Relaxed surfaces of La2PdAs2 (P63/mmc)

Miller indices refer to the conventional cell with roughly a = 4.4 Å, c = 15.3 Å. A slab's termination, or an adsorbate's site, needn't be the most stable one. Unless it was free, the lattice is the bulk crystal's, which may come from another functional.

A (11-28) slab (32 As, 32 La and 16 Pd atoms), relaxed in r2SCAN:
80
Lattice="7.6238 0 0 0 23.2287 0 0 0 25.8452" pbc="T T F"
La 2.816 1.215 7.997
As 1.273 4.394 7.978
As 3.646 10.015 8
La 4.808 12.83 7.997
As 6.351 16.009 7.978
As 3.977 21.629 8
La 2.425 7.178 8.139
La 5.199 18.792 8.139
Pd 3.707 3.956 8.153
Pd 3.917 15.57 8.153
Pd 0.226 2.364 9.155
Pd 7.398 13.979 9.155
As 5.316 2.474 9.35
La 6.451 5.351 9.417
As 0.017 8.21 9.38
La 1.23 11.047 9.371
As 2.307 14.088 9.35
La 1.173 16.965 9.417
As 7.607 19.824 9.38
La 6.394 22.661 9.371
La 5.068 9.405 10.594
La 2.556 21.019 10.594
As 1.349 0.794 10.746
Pd 3.903 0.824 10.734
As 3.822 6.613 10.725
Pd 3.721 12.439 10.734
As 6.274 12.409 10.746
As 3.801 18.228 10.725
La 2.555 3.789 10.869
La 5.069 15.403 10.869
As 7.593 4.941 12.196
La 1.223 7.779 12.167
As 2.487 10.764 12.237
Pd 7.565 10.78 12.227
As 0.03 16.555 12.196
La 6.401 19.394 12.167
Pd 0.059 22.394 12.227
As 5.137 22.378 12.237
La 6.395 2.106 12.285
La 1.229 13.72 12.285
As 3.842 3.275 13.649
La 5.041 6.11 13.56
Pd 3.753 9.05 13.618
As 6.299 9.066 13.609
As 3.782 14.89 13.649
La 2.583 17.724 13.56
As 1.325 20.681 13.609
Pd 3.871 20.664 13.618
La 2.589 0.436 13.678
La 5.035 12.051 13.678
La 1.257 4.427 14.977
La 6.367 16.041 14.977
As 7.613 1.602 15.12
As 2.462 7.421 15.099
Pd 7.533 7.391 15.111
As 0.011 13.217 15.12
Pd 0.091 19.006 15.111
As 5.161 19.036 15.099
La 1.256 10.425 15.251
La 6.368 22.039 15.251
La 4.985 2.865 16.428
La 2.639 14.479 16.428
As 3.795 0.006 16.465
As 6.119 5.742 16.495
La 5.042 8.783 16.475
As 3.828 11.62 16.465
As 1.505 17.356 16.495
La 2.582 20.397 16.475
Pd 3.586 5.851 16.69
Pd 4.038 17.466 16.69
La 1.387 1.038 17.706
Pd 0.105 4.26 17.692
La 6.237 12.652 17.706
Pd 7.519 15.874 17.692
La 0.996 7 17.849
As 7.458 9.815 17.846
La 6.628 18.615 17.849
As 0.165 21.43 17.846
As 2.539 3.821 17.867
As 5.085 15.436 17.867

A (10-13) slab (32 As, 32 La and 16 Pd atoms), relaxed in r2SCAN:
80
Lattice="8.8032 0 0 2.2008 18.9832 0 0 0 27.8104" pbc="T T F"
As 2.2 18.63 8.113
Pd 4.412 13.372 8.755
Pd 8.793 13.372 8.755
La 6.602 15.689 9.02
La 2.201 15.946 8.983
As 2.214 4.01 9.262
As 6.589 4.01 9.266
La 4.401 6.063 9.344
La 8.803 6.073 9.347
As 2.201 8.323 9.399
As 6.603 8.33 9.386
La 4.393 10.377 9.504
La 8.811 10.378 9.504
As 2.201 12.919 9.603
As 6.602 12.865 9.625
La 2.044 0.831 9.828
La 6.759 0.831 9.829
Pd 4.401 2.904 9.995
Pd 8.804 3.015 10.1
As 4.484 16.67 10.815
As 8.72 16.669 10.814
Pd 2.201 11.294 11.582
Pd 6.602 11.301 11.611
La 4.383 13.689 11.863
La 8.822 13.689 11.863
As 4.402 1.475 12.084
As 8.803 1.489 12.131
La 2.218 3.848 12.312
La 6.585 3.851 12.316
As 4.4 6.057 12.395
As 8.805 6.052 12.394
La 2.2 8.184 12.497
La 6.604 8.18 12.473
As 4.403 10.604 12.655
As 8.802 10.606 12.655
La 2.2 17.372 12.944
La 6.603 17.366 12.941
Pd 2.2 0.668 13.087
Pd 6.603 0.669 13.088
As 2.201 14.416 13.894
As 6.602 14.366 13.916
Pd 4.402 9.13 14.724
Pd 8.802 9.129 14.722
La 2.201 11.415 14.869
La 6.603 11.41 14.867
As 4.4 18.177 15.156
As 8.804 18.175 15.156
La 4.403 1.614 15.314
La 8.802 1.618 15.337
As 2.203 3.741 15.415
As 6.601 3.746 15.416
La 4.384 5.95 15.499
La 8.82 5.947 15.495
As 2.201 8.323 15.726
As 6.603 8.309 15.679
La 4.42 15.092 15.948
La 8.785 15.092 15.948
Pd 2.201 17.48 16.2
Pd 6.602 17.487 16.229
As 4.319 12.112 16.996
As 8.886 12.112 16.996
Pd 6.602 6.783 17.711
Pd 2.201 6.893 17.815
La 4.558 8.967 17.983
La 8.647 8.967 17.982
As 2.201 15.916 18.186
As 6.602 15.862 18.207
La 4.41 18.404 18.307
La 8.795 18.403 18.307
As 4.402 1.475 18.412
As 8.803 1.468 18.425
La 2.201 3.734 18.467
La 6.602 3.725 18.463
As 4.388 5.788 18.548
As 8.816 5.788 18.544
La 6.603 12.835 18.827
La 2.201 13.092 18.79
Pd 4.391 15.41 19.056
Pd 8.813 15.409 19.056
As 6.603 10.151 19.698

A (10-10) slab (12 As, 12 La and 6 Pd atoms), relaxed in r2SCAN:
30
Lattice="4.4016 0 0 0 15.1522 0 0 0 28.3463" pbc="T T F"
As 2.201 11.364 8.023
La 0 9.486 9.142
La 0 13.242 9.142
As 2.201 7.598 10.384
As 2.201 15.13 10.384
Pd 2.201 3.788 10.45
Pd 2.201 11.364 10.542
La 0 1.684 11.589
La 0 5.892 11.589
As 0 11.364 11.768
As 2.201 3.788 12.865
La 2.201 9.352 12.932
La 2.201 13.376 12.932
Pd 0 3.788 14.044
As 0 0 14.173
As 0 7.576 14.173
Pd 0 11.364 14.302
La 2.201 1.776 15.414
La 2.201 5.8 15.414
As 2.201 11.364 15.481
As 0 3.788 16.579
La 0 9.26 16.757
La 0 13.468 16.757
Pd 2.201 3.788 17.804
Pd 2.201 11.364 17.896
As 2.201 0.022 17.962
As 2.201 7.554 17.962
La 0 1.91 19.205
La 0 5.666 19.205
As 2.201 3.788 20.323

A (30-38) slab (40 As, 40 La and 20 Pd atoms), relaxed in r2SCAN with the first 40 atoms held:
100
Lattice="4.4016 0 0 0 54.738 0 0 0 27.3044" pbc="T T F"
La 0 40.023 12.041
La 0 49.146 12.041
As 2.201 10.459 12.098
Pd 2.201 24.144 12.098
As 2.201 33.267 12.098
As 2.201 37.828 12.098
As 2.201 42.39 12.098
Pd 2.201 51.513 12.098
La 0 26.51 12.155
La 0 35.633 12.155
La 2.201 21.07 13.096
La 2.201 30.193 13.096
Pd 0 5.19 13.153
La 2.201 7.556 13.211
As 0 14.313 13.153
La 2.201 16.679 13.211
As 0 18.874 13.153
As 0 23.436 13.153
Pd 0 32.559 13.153
As 0 46.243 13.153
La 0 2.116 14.151
As 2.201 4.482 14.208
La 0 11.239 14.151
Pd 2.201 13.605 14.208
As 2.201 27.289 14.208
Pd 2.201 40.974 14.208
As 2.201 50.097 14.208
As 2.201 54.658 14.208
La 0 43.34 14.266
La 0 52.463 14.266
La 2.201 37.9 15.206
La 2.201 47.023 15.206
As 0 8.336 15.264
Pd 0 22.02 15.264
La 2.201 24.386 15.321
As 0 31.143 15.264
La 2.201 33.509 15.321
As 0 35.705 15.264
As 0 40.266 15.264
Pd 0 49.389 15.264
La 0 6.32 7.817
As 2.201 4.142 7.919
La 0 1.922 7.997
As 2.201 8.592 7.992
As 2.201 54.526 8.016
Pd 2.201 45.124 8.164
La 0 47.28 8.184
As 0 44.343 8.819
Pd 0 53.516 8.886
As 0 39.888 8.958
La 2.201 41.998 8.975
La 2.201 51.507 8.958
Pd 0 26.057 9.077
As 0 35.558 9.061
La 2.201 37.675 9.071
La 2.201 28.334 9.205
As 2.201 20.919 9.949
Pd 2.201 34.548 9.914
As 2.201 48.402 9.853
Pd 2.201 7.071 9.995
La 0 9.406 9.994
As 2.201 25.514 9.959
La 0 32.521 10.024
As 2.201 16.543 10.108
La 0 18.681 10.133
La 0 22.989 10.051
As 0 29.478 10.86
As 0 1.992 11.029
La 2.201 4.152 11.015
Pd 0 15.537 10.957
As 0 52.166 11.028
As 0 6.552 11.094
Pd 0 43.124 11.055
La 2.201 54.617 11.128
La 2.201 13.507 11.151
La 2.201 45.458 11.172
As 2.201 21.115 16.103
La 0 28.079 16.096
Pd 2.201 30.605 16.092
La 0 19.01 16.173
La 0 14.706 16.344
As 2.201 16.803 16.297
As 2.201 44.169 16.253
Pd 2.201 3.131 16.384
As 2.201 12.436 16.519
La 0 5.46 16.698
As 0 25.443 16.914
Pd 0 11.58 17.012
La 2.201 0.083 17.221
As 0 2.212 17.178
La 2.201 9.178 17.151
Pd 0 38.745 17.153
As 0 52.606 17.326
La 2.201 50.49 17.367
As 0 48.181 17.538
La 2.201 41.37 17.578
Pd 2.201 47.377 18.109
As 2.201 6.599 18.193
La 0 44.995 18.188
As 0 42.352 19.124
